Relaxed structures from a DFT study of Cr on Co's site at the basal ⟨a⟩ edge dislocation in Co (P63/mmc)

They can include metastable forms and reference structures, such as a clean host or a free molecule. Learned potentials proposed many of the starting structures, and made any amorphous part.

The defect in the dipole's cell (Co743Cr, net moment 1228.9 μB), relaxed in RPBE with the first 504 atoms held:
744
Lattice="39.1538 0 0 0.0682 24.4975 2.1788 0 0 8.7151" pbc="T T T"
Co 9.427 5.296 0.511
Co 12.111 5.293 0.528
Co 4.012 5.225 0.642
Co 6.728 5.303 0.561
Co 14.832 5.261 0.603
Co 38.115 0.956 0.746
Co 1.569 1.085 0.725
Co 4.181 1.202 0.7
Co 14.694 1.227 0.691
Co 6.795 1.272 0.68
Co 9.428 1.291 0.673
Co 12.07 1.279 0.676
Co 25.227 4.828 0.71
Co 27.77 4.785 0.712
Co 30.311 4.782 0.713
Co 32.853 4.818 0.712
Co 22.678 4.904 0.705
Co 35.397 4.888 0.71
Co 20.113 5.01 0.694
Co 37.952 4.985 0.704
Co 1.378 5.101 0.686
Co 17.511 5.135 0.667
Co 35.516 0.841 0.763
Co 5.88 9.446 0.857
Co 10.704 9.447 0.927
Co 8.297 9.457 0.914
Co 13.114 9.45 0.887
Co 8.098 3.301 1.234
Co 10.758 3.294 1.22
Co 2.815 3.167 1.345
Co 16.056 3.208 1.316
Co 5.452 3.277 1.287
Co 13.414 3.287 1.257
Co 31.605 2.765 1.446
Co 34.178 2.823 1.438
Co 36.756 2.914 1.421
Co 0.197 3.033 1.391
Co 18.688 3.068 1.37
Co 26.546 6.84 1.409
Co 29.05 6.818 1.407
Co 31.555 6.834 1.409
Co 24.046 6.899 1.417
Co 34.058 6.886 1.416
Co 21.556 6.989 1.432
Co 36.555 6.968 1.428
Co 39.034 7.077 1.449
Co 31.516 10.929 1.363
Co 33.972 10.98 1.388
Co 36.426 11.074 1.426
Co 36.335 15.195 1.408
Co 19.091 7.109 1.463
Co 2.326 7.209 1.496
Co 16.668 7.256 1.538
Co 38.873 11.199 1.466
Co 2.159 11.333 1.507
Co 16.831 11.371 1.524
Co 38.774 15.333 1.453
Co 2.073 15.455 1.482
Co 4.541 15.55 1.504
Co 7.018 15.61 1.521
Co 9.498 15.634 1.53
Co 11.977 15.621 1.527
Co 14.454 15.571 1.511
Co 4.726 7.351 1.606
Co 4.603 11.448 1.552
Co 7.053 11.51 1.598
Co 9.497 11.519 1.625
Co 11.937 11.513 1.614
Co 14.385 11.471 1.573
Co 7.105 7.394 1.748
Co 14.284 7.38 1.679
Co 9.499 7.357 1.81
Co 11.901 7.366 1.789
Co 8.084 5.301 2.708
Co 10.768 5.293 2.689
Co 13.466 5.29 2.739
Co 2.685 5.163 2.847
Co 16.184 5.202 2.819
Co 5.364 5.279 2.782
Co 24.104 8.946 2.848
Co 26.58 8.887 2.831
Co 29.059 8.865 2.824
Co 31.539 8.88 2.83
Co 34.017 8.931 2.846
Co 33.962 13.03 2.791
Co 36.408 13.135 2.837
Co 36.248 17.255 2.838
Co 36.815 0.895 2.934
Co 0.264 1.021 2.915
Co 2.875 1.147 2.892
Co 5.487 1.244 2.867
Co 16.001 1.18 2.883
Co 8.109 1.286 2.854
Co 10.75 1.288 2.852
Co 13.384 1.26 2.861
Co 26.499 4.802 2.89
Co 29.041 4.779 2.891
Co 31.582 4.795 2.891
Co 34.124 4.849 2.89
Co 23.953 4.862 2.887
Co 36.673 4.933 2.886
Co 0.084 5.042 2.875
Co 21.398 4.954 2.88
Co 18.818 5.07 2.862
Co 21.639 9.041 2.872
Co 36.488 9.019 2.867
Co 38.945 9.135 2.894
Co 19.189 9.169 2.905
Co 2.234 9.27 2.934
Co 38.848 13.268 2.879
Co 2.138 13.397 2.919
Co 38.682 17.392 2.898
Co 2 17.507 2.923
Co 4.494 17.596 2.936
Co 14.507 17.618 2.94
Co 6.996 17.656 2.944
Co 9.501 17.681 2.947
Co 12.005 17.668 2.946
Co 1.774 21.559 2.94
Co 4.356 21.657 2.92
Co 6.929 21.723 2.91
Co 12.077 21.736 2.91
Co 14.652 21.68 2.919
Co 9.502 21.751 2.907
Co 34.22 0.796 2.95
Co 16.754 9.315 2.956
Co 4.665 9.403 2.997
Co 14.325 9.43 3.032
Co 4.591 13.5 2.958
Co 14.402 13.522 2.971
Co 7.047 13.562 2.987
Co 9.499 13.581 2.998
Co 11.949 13.57 2.994
Co 35.703 21.3 3.024
Co 38.328 21.434 2.974
Co 9.501 9.449 3.107
Co 7.091 9.462 3.068
Co 11.908 9.45 3.091
Co 6.774 3.299 3.437
Co 9.428 3.297 3.399
Co 12.088 3.293 3.412
Co 1.503 3.099 3.549
Co 17.375 3.14 3.523
Co 4.133 3.23 3.496
Co 14.736 3.26 3.465
Co 32.892 2.789 3.622
Co 35.466 2.864 3.609
Co 38.051 2.971 3.586
Co 27.798 6.824 3.586
Co 30.302 6.821 3.586
Co 22.799 6.94 3.602
Co 25.295 6.865 3.591
Co 32.807 6.855 3.591
Co 35.308 6.923 3.6
Co 20.319 7.046 3.622
Co 37.798 7.02 3.615
Co 1.109 7.141 3.646
Co 32.744 10.949 3.552
Co 35.2 11.022 3.585
Co 37.65 11.134 3.625
Co 35.12 15.127 3.555
Co 37.553 15.265 3.612
Co 0.845 15.397 3.647
Co 3.142 19.59 3.646
Co 5.689 19.667 3.643
Co 8.231 19.712 3.642
Co 10.772 19.718 3.642
Co 13.314 19.685 3.644
Co 36.955 23.383 3.635
Co 0.411 23.512 3.613
Co 3.012 23.633 3.595
Co 5.606 23.722 3.579
Co 13.402 23.739 3.573
Co 15.998 23.662 3.589
Co 8.2 23.768 3.565
Co 10.802 23.773 3.561
Co 17.873 7.18 3.671
Co 3.531 7.281 3.721
Co 0.939 11.266 3.665
Co 18.051 11.304 3.68
Co 3.38 11.396 3.708
Co 15.61 11.429 3.727
Co 3.305 15.506 3.672
Co 15.69 15.533 3.68
Co 5.779 15.585 3.692
Co 8.258 15.627 3.706
Co 10.738 15.632 3.709
Co 13.216 15.601 3.699
Co 37.147 19.369 3.677
Co 0.583 19.487 3.654
Co 34.343 23.275 3.661
Co 15.473 7.331 3.782
Co 5.828 11.487 3.755
Co 8.277 11.519 3.794
Co 10.717 11.517 3.803
Co 13.16 11.499 3.775
Co 5.916 7.396 3.861
Co 13.095 7.382 3.925
Co 8.299 7.373 3.97
Co 10.701 7.354 3.988
Co 6.728 5.302 4.919
Co 9.427 5.296 4.868
Co 12.111 5.294 4.886
Co 14.694 1.227 5.049
Co 6.795 1.272 5.037
Co 9.428 1.291 5.031
Co 12.07 1.279 5.034
Co 1.378 5.101 5.043
Co 17.511 5.135 5.024
Co 4.011 5.226 4.999
Co 14.831 5.261 4.96
Co 25.342 8.911 5.017
Co 27.82 8.871 5.004
Co 30.299 8.868 5.004
Co 32.779 8.901 5.016
Co 22.87 8.989 5.038
Co 35.254 8.971 5.035
Co 35.186 13.076 4.993
Co 37.628 13.2 5.037
Co 35.048 17.182 4.961
Co 35.516 0.841 5.121
Co 38.115 0.956 5.104
Co 1.569 1.085 5.083
Co 4.181 1.202 5.058
Co 25.227 4.828 5.067
Co 27.77 4.785 5.07
Co 30.311 4.782 5.07
Co 32.853 4.818 5.07
Co 22.678 4.904 5.063
Co 35.397 4.888 5.068
Co 20.113 5.01 5.052
Co 37.952 4.985 5.061
Co 20.412 9.102 5.065
Co 37.719 9.074 5.058
Co 1.014 9.201 5.09
Co 17.97 9.241 5.106
Co 3.45 9.34 5.14
Co 0.915 13.334 5.078
Co 3.363 13.453 5.117
Co 15.628 13.481 5.131
Co 37.459 17.326 5.054
Co 0.76 17.452 5.092
Co 3.245 17.555 5.109
Co 5.744 17.63 5.119
Co 13.257 17.647 5.123
Co 8.248 17.673 5.125
Co 10.753 17.679 5.126
Co 0.477 21.499 5.134
Co 3.067 21.612 5.108
Co 5.642 21.695 5.093
Co 8.215 21.742 5.087
Co 10.789 21.749 5.087
Co 13.364 21.713 5.092
Co 5.88 9.446 5.214
Co 15.539 9.382 5.171
Co 13.114 9.45 5.245
Co 5.819 13.536 5.153
Co 8.274 13.576 5.174
Co 10.724 13.579 5.176
Co 13.175 13.552 5.164
Co 37.018 21.367 5.176
Co 10.704 9.447 5.285
Co 8.297 9.457 5.272
Co 5.452 3.278 5.645
Co 8.099 3.301 5.591
Co 10.759 3.294 5.577
Co 13.414 3.287 5.615
Co 0.197 3.033 5.748
Co 18.688 3.068 5.727
Co 2.815 3.167 5.703
Co 16.056 3.208 5.674
Co 31.516 10.929 5.72
Co 33.972 10.98 5.746
Co 6.902 23.75 5.75
Co 9.5 23.775 5.739
Co 12.103 23.761 5.744
Co 31.605 2.765 5.803
Co 34.178 2.823 5.795
Co 36.756 2.914 5.778
Co 26.546 6.84 5.767
Co 29.05 6.818 5.765
Co 31.555 6.834 5.767
Co 24.046 6.899 5.774
Co 34.058 6.886 5.774
Co 21.556 6.989 5.789
Co 36.555 6.968 5.786
Co 19.091 7.109 5.82
Co 39.034 7.077 5.806
Co 36.426 11.074 5.784
Co 38.873 11.199 5.823
Co 36.335 15.195 5.766
Co 38.774 15.333 5.81
Co 2.073 15.455 5.839
Co 38.447 19.429 5.842
Co 1.865 19.542 5.828
Co 4.416 19.633 5.823
Co 6.96 19.694 5.821
Co 9.501 19.72 5.82
Co 12.043 19.706 5.822
Co 14.587 19.655 5.824
Co 35.649 23.324 5.827
Co 38.261 23.447 5.803
Co 1.712 23.575 5.783
Co 4.309 23.683 5.766
Co 14.7 23.706 5.76
Co 2.326 7.209 5.854
Co 16.668 7.256 5.895
Co 2.159 11.333 5.865
Co 4.603 11.448 5.91
Co 16.831 11.371 5.882
Co 14.385 11.471 5.93
Co 4.541 15.55 5.861
Co 7.018 15.61 5.879
Co 9.498 15.634 5.888
Co 11.977 15.621 5.884
Co 14.454 15.571 5.869
Co 35.831 19.305 5.878
Co 4.726 7.352 5.964
Co 14.284 7.38 6.036
Co 7.053 11.51 5.956
Co 9.497 11.519 5.982
Co 11.937 11.513 5.972
Co 7.105 7.393 6.106
Co 11.901 7.366 6.147
Co 9.498 7.357 6.167
Co 10.768 5.293 7.047
Co 5.364 5.28 7.14
Co 8.084 5.301 7.065
Co 13.467 5.29 7.097
Co 33.962 13.03 7.148
Co 2.875 1.147 7.249
Co 5.487 1.244 7.225
Co 16.001 1.18 7.24
Co 8.109 1.286 7.211
Co 10.75 1.288 7.21
Co 13.385 1.26 7.218
Co 26.499 4.802 7.247
Co 29.041 4.779 7.249
Co 31.582 4.795 7.249
Co 34.124 4.849 7.248
Co 23.953 4.862 7.244
Co 36.673 4.933 7.244
Co 0.084 5.042 7.233
Co 21.398 4.954 7.237
Co 18.818 5.07 7.22
Co 2.685 5.163 7.205
Co 16.184 5.202 7.176
Co 24.104 8.946 7.205
Co 26.58 8.887 7.188
Co 29.059 8.865 7.181
Co 31.539 8.88 7.188
Co 34.017 8.931 7.204
Co 21.639 9.041 7.229
Co 36.488 9.019 7.225
Co 36.408 13.135 7.194
Co 38.848 13.268 7.237
Co 36.248 17.255 7.195
Co 34.22 0.796 7.308
Co 36.815 0.895 7.292
Co 0.264 1.021 7.273
Co 38.945 9.135 7.252
Co 19.189 9.169 7.262
Co 2.234 9.27 7.291
Co 16.754 9.314 7.314
Co 2.138 13.397 7.276
Co 4.591 13.5 7.315
Co 14.402 13.522 7.328
Co 7.047 13.562 7.345
Co 38.682 17.392 7.256
Co 2 17.507 7.28
Co 4.494 17.596 7.293
Co 14.507 17.618 7.297
Co 6.996 17.656 7.302
Co 9.501 17.681 7.305
Co 12.005 17.668 7.304
Co 38.328 21.434 7.332
Co 1.774 21.558 7.298
Co 4.356 21.658 7.278
Co 6.929 21.723 7.268
Co 12.077 21.736 7.267
Co 14.652 21.68 7.276
Co 9.502 21.751 7.265
Co 4.665 9.403 7.354
Co 14.325 9.43 7.389
Co 7.091 9.461 7.426
Co 11.908 9.45 7.449
Co 9.499 13.581 7.356
Co 11.949 13.57 7.351
Co 35.703 21.3 7.382
Co 9.501 9.449 7.464
Co 6.773 3.299 7.794
Co 9.428 3.296 7.756
Co 12.088 3.293 7.769
Co 14.736 3.26 7.823
Co 38.051 2.971 7.944
Co 1.503 3.099 7.906
Co 17.375 3.14 7.881
Co 4.133 3.23 7.853
Co 27.798 6.824 7.944
Co 30.302 6.821 7.944
Co 25.295 6.865 7.948
Co 32.807 6.855 7.948
Co 32.744 10.949 7.909
Co 35.2 11.022 7.943
Co 35.12 15.127 7.912
Co 5.605 23.722 7.937
Co 13.402 23.739 7.93
Co 15.998 23.662 7.947
Co 8.2 23.768 7.922
Co 10.802 23.773 7.919
Co 32.892 2.789 7.979
Co 35.466 2.864 7.967
Co 22.799 6.94 7.959
Co 35.308 6.923 7.958
Co 20.319 7.046 7.98
Co 37.798 7.02 7.973
Co 1.109 7.141 8.003
Co 17.873 7.18 8.028
Co 37.65 11.134 7.982
Co 0.939 11.266 8.022
Co 18.051 11.304 8.037
Co 37.553 15.265 7.969
Co 0.845 15.397 8.005
Co 3.305 15.506 8.03
Co 15.69 15.532 8.037
Co 5.779 15.585 8.049
Co 37.147 19.368 8.035
Co 0.583 19.487 8.012
Co 3.142 19.59 8.003
Co 5.689 19.667 8
Co 8.231 19.712 7.999
Co 10.772 19.718 8
Co 13.314 19.685 8.001
Co 34.343 23.275 8.018
Co 36.955 23.383 7.993
Co 0.411 23.512 7.971
Co 3.012 23.633 7.953
Co 3.531 7.281 8.078
Co 15.473 7.33 8.139
Co 3.38 11.396 8.066
Co 15.61 11.429 8.085
Co 5.828 11.487 8.112
Co 13.16 11.5 8.132
Co 8.258 15.627 8.063
Co 10.738 15.632 8.067
Co 13.216 15.601 8.056
Co 5.916 7.397 8.218
Co 8.276 11.519 8.152
Co 10.717 11.517 8.16
Co 8.298 7.372 8.327
Co 10.701 7.354 8.346
Co 13.095 7.382 8.282
Co 35.186 13.076 9.35
Co 35.048 17.182 9.318
Co 25.342 8.911 9.374
Co 27.82 8.871 9.362
Co 30.299 8.868 9.361
Co 32.779 8.901 9.373
Co 22.87 8.989 9.395
Co 35.254 8.971 9.392
Co 20.412 9.102 9.423
Co 37.719 9.074 9.416
Co 1.014 9.201 9.448
Co 37.628 13.2 9.395
Co 0.915 13.334 9.435
Co 37.459 17.326 9.411
Co 0.76 17.452 9.449
Co 5.642 21.695 9.45
Co 8.215 21.742 9.444
Co 10.789 21.749 9.444
Co 13.364 21.713 9.449
Co 17.97 9.241 9.464
Co 3.45 9.34 9.498
Co 15.539 9.382 9.529
Co 3.363 13.453 9.475
Co 5.819 13.536 9.511
Co 15.628 13.481 9.489
Co 8.274 13.576 9.531
Co 10.724 13.579 9.534
Co 13.175 13.551 9.521
Co 3.245 17.555 9.466
Co 5.744 17.63 9.477
Co 13.257 17.647 9.48
Co 8.248 17.673 9.482
Co 10.753 17.679 9.484
Co 37.018 21.367 9.533
Co 0.477 21.499 9.492
Co 3.066 21.612 9.465
Co 1.712 23.575 10.14
Co 4.309 23.683 10.124
Co 6.902 23.75 10.108
Co 14.7 23.706 10.117
Co 9.5 23.776 10.097
Co 12.103 23.761 10.102
Co 35.831 19.305 10.236
Co 38.447 19.429 10.2
Co 1.865 19.542 10.185
Co 4.416 19.632 10.18
Co 6.96 19.694 10.178
Co 9.501 19.72 10.178
Co 12.043 19.706 10.179
Co 14.587 19.655 10.181
Co 35.649 23.324 10.184
Co 38.261 23.447 10.16
Co 19.923 0.988 0.741
Co 17.308 1.121 0.717
Co 27.723 0.732 0.792
Co 30.326 0.726 0.793
Co 25.125 0.775 0.776
Co 32.923 0.762 0.78
Co 22.529 0.865 0.76
Co 24.245 15.078 1.346
Co 29.031 2.748 1.447
Co 23.881 2.838 1.431
Co 26.456 2.773 1.444
Co 21.295 2.94 1.408
Co 26.616 10.935 1.366
Co 29.066 10.918 1.357
Co 24.161 10.995 1.393
Co 21.711 11.099 1.435
Co 21.821 15.231 1.416
Co 19.27 11.235 1.478
Co 19.38 15.367 1.459
Co 16.924 15.484 1.488
Co 29.083 17.144 2.546
Co 26.688 17.118 2.598
Co 31.479 17.117 2.583
Co 29.071 12.98 2.73
Co 31.512 12.982 2.747
Co 24.308 17.095 2.737
Co 33.858 17.119 2.71
Co 24.18 13.043 2.798
Co 26.629 12.986 2.753
Co 21.736 13.161 2.842
Co 21.921 17.291 2.848
Co 23.828 0.812 2.946
Co 21.226 0.923 2.929
Co 18.616 1.056 2.908
Co 19.298 13.302 2.888
Co 16.855 13.43 2.932
Co 19.479 17.424 2.902
Co 17.002 17.534 2.926
Co 17.231 21.589 2.935
Co 26.423 0.745 2.964
Co 29.024 0.723 2.973
Co 31.625 0.739 2.966
Co 22.461 21.322 3.016
Co 19.83 21.467 2.966
Co 25.097 21.223 3.09
Co 27.747 21.206 3.124
Co 30.411 21.201 3.129
Co 33.063 21.208 3.083
Co 27.876 15.046 3.438
Co 30.28 15.046 3.434
Co 27.842 10.922 3.538
Co 30.29 10.92 3.537
Co 32.692 15.042 3.481
Co 25.462 15.051 3.493
Co 25.169 2.8 3.617
Co 27.743 2.754 3.625
Co 30.318 2.751 3.626
Co 22.59 2.883 3.6
Co 19.995 3.001 3.569
Co 22.934 11.042 3.593
Co 25.388 10.96 3.557
Co 20.489 11.165 3.635
Co 23.027 15.142 3.568
Co 20.6 15.299 3.618
Co 15.86 19.615 3.646
Co 21.212 23.412 3.627
Co 18.599 23.546 3.606
Co 18.154 15.429 3.654
Co 34.491 19.244 3.732
Co 23.655 19.252 3.739
Co 21.002 19.399 3.669
Co 18.416 19.518 3.653
Co 26.446 23.225 3.676
Co 29.085 23.209 3.682
Co 31.725 23.218 3.677
Co 23.827 23.289 3.655
Co 26.401 19.21 3.827
Co 29.077 19.205 3.845
Co 31.767 19.197 3.812
Co 27.882 17.134 4.737
Co 30.283 17.137 4.732
Co 25.497 17.115 4.83
Co 32.669 17.101 4.815
Co 27.851 12.98 4.915
Co 30.291 12.979 4.913
Co 32.737 12.999 4.946
Co 25.404 13.009 4.954
Co 22.957 13.097 5.001
Co 20.518 13.232 5.044
Co 23.115 17.203 4.979
Co 25.125 0.775 5.134
Co 32.923 0.762 5.137
Co 22.528 0.863 5.117
Co 19.922 0.989 5.097
Co 17.308 1.122 5.074
Co 18.077 13.369 5.089
Co 20.702 17.357 5.061
Co 18.243 17.482 5.096
Co 15.756 17.579 5.113
Co 18.526 21.531 5.127
Co 15.94 21.639 5.104
Co 27.723 0.729 5.15
Co 30.326 0.725 5.15
Co 34.384 21.242 5.232
Co 23.771 21.259 5.228
Co 21.136 21.399 5.165
Co 26.423 21.206 5.29
Co 29.08 21.203 5.312
Co 31.74 21.198 5.29
Co 26.67 15.04 5.636
Co 31.484 15.039 5.632
Co 29.077 15.051 5.608
Co 26.615 10.935 5.723
Co 29.066 10.918 5.715
Co 24.247 15.094 5.707
Co 33.905 15.071 5.696
Co 29.031 2.748 5.805
Co 23.881 2.838 5.789
Co 26.456 2.773 5.8
Co 21.295 2.939 5.766
Co 24.161 10.995 5.751
Co 21.711 11.101 5.793
Co 19.27 11.235 5.836
Co 21.816 15.223 5.776
Co 19.379 15.366 5.817
Co 16.924 15.484 5.846
Co 19.702 19.461 5.838
Co 17.135 19.57 5.827
Co 33.036 23.24 5.849
Co 22.518 23.35 5.819
Co 25.133 23.25 5.847
Co 19.903 23.48 5.794
Co 17.297 23.609 5.776
Co 25.014 19.221 5.947
Co 22.3 19.332 5.865
Co 27.764 23.213 5.86
Co 30.407 23.209 5.859
Co 27.742 19.201 6.016
Co 30.418 19.201 6.017
Co 33.128 19.204 5.953
Co 26.688 17.11 6.948
Co 29.083 17.145 6.904
Co 31.48 17.117 6.94
Co 26.631 12.985 7.109
Co 29.072 12.98 7.088
Co 31.513 12.982 7.105
Co 24.315 17.148 7.092
Co 33.858 17.12 7.067
Co 24.177 13.044 7.155
Co 21.737 13.164 7.202
Co 19.299 13.302 7.246
Co 21.918 17.287 7.209
Co 26.423 0.746 7.321
Co 29.024 0.723 7.33
Co 31.626 0.739 7.323
Co 23.827 0.813 7.304
Co 21.227 0.923 7.287
Co 18.616 1.056 7.266
Co 16.855 13.429 7.289
Co 19.479 17.424 7.261
Co 17.002 17.534 7.284
Co 19.827 21.469 7.323
Co 17.231 21.589 7.292
Co 25.097 21.216 7.439
Co 33.063 21.208 7.441
Co 22.445 21.333 7.368
Co 27.749 21.199 7.482
Co 30.411 21.2 7.487
Co 25.459 15.039 7.84
Co 27.874 15.048 7.797
Co 30.28 15.046 7.792
Co 32.692 15.042 7.839
Co 19.995 3.001 7.927
Co 27.841 10.922 7.896
Co 30.291 10.92 7.894
Co 22.935 11.042 7.95
Co 25.388 10.959 7.913
Co 23.034 15.159 7.924
Co 25.169 2.8 7.975
Co 27.743 2.755 7.982
Co 30.318 2.751 7.983
Co 22.59 2.884 7.958
Co 20.489 11.165 7.993
Co 20.6 15.298 7.977
Co 18.154 15.429 8.011
Co 20.995 19.4 8.029
Co 18.415 19.518 8.01
Co 15.859 19.615 8.004
Co 26.445 23.223 8.033
Co 29.084 23.206 8.039
Co 31.724 23.218 8.035
Co 23.826 23.292 8.011
Co 21.209 23.415 7.986
Co 18.598 23.547 7.963
Co 34.491 19.244 8.089
Co 23.611 19.281 8.053
Co 26.39 19.189 8.156
Co 29.076 19.204 8.207
Co 31.767 19.197 8.17
Co 27.883 17.142 9.098
Co 30.284 17.135 9.09
Co 25.514 17.057 9.189
Co 32.669 17.101 9.173
Co 25.406 13.006 9.31
Co 27.852 12.98 9.272
Co 30.291 12.979 9.27
Co 32.737 12.998 9.304
Co 23.129 17.223 9.336
Co 22.956 13.097 9.356
Co 20.518 13.234 9.403
Co 18.078 13.369 9.446
Co 20.707 17.359 9.419
Co 18.244 17.482 9.453
Co 15.756 17.579 9.47
Co 21.135 21.402 9.525
Co 18.526 21.532 9.484
Co 15.94 21.639 9.461
Co 26.43 21.213 9.629
Co 31.74 21.198 9.647
Co 34.384 21.243 9.589
Co 23.762 21.276 9.569
Co 29.081 21.205 9.672
Co 26.672 15.039 9.999
Co 31.485 15.039 9.989
Co 29.078 15.051 9.965
Co 33.905 15.071 10.053
Co 17.296 23.609 10.133
Co 22.296 19.341 10.223
Co 19.697 19.461 10.196
Co 17.134 19.57 10.185
Co 27.763 23.214 10.219
Co 30.407 23.209 10.217
Co 33.036 23.24 10.207
Co 22.517 23.349 10.181
Co 25.134 23.252 10.204
Co 19.902 23.481 10.152
Cr 24.985 19.208 10.287
Co 33.131 19.204 10.31
Co 27.745 19.209 10.374
Co 30.424 19.201 10.374
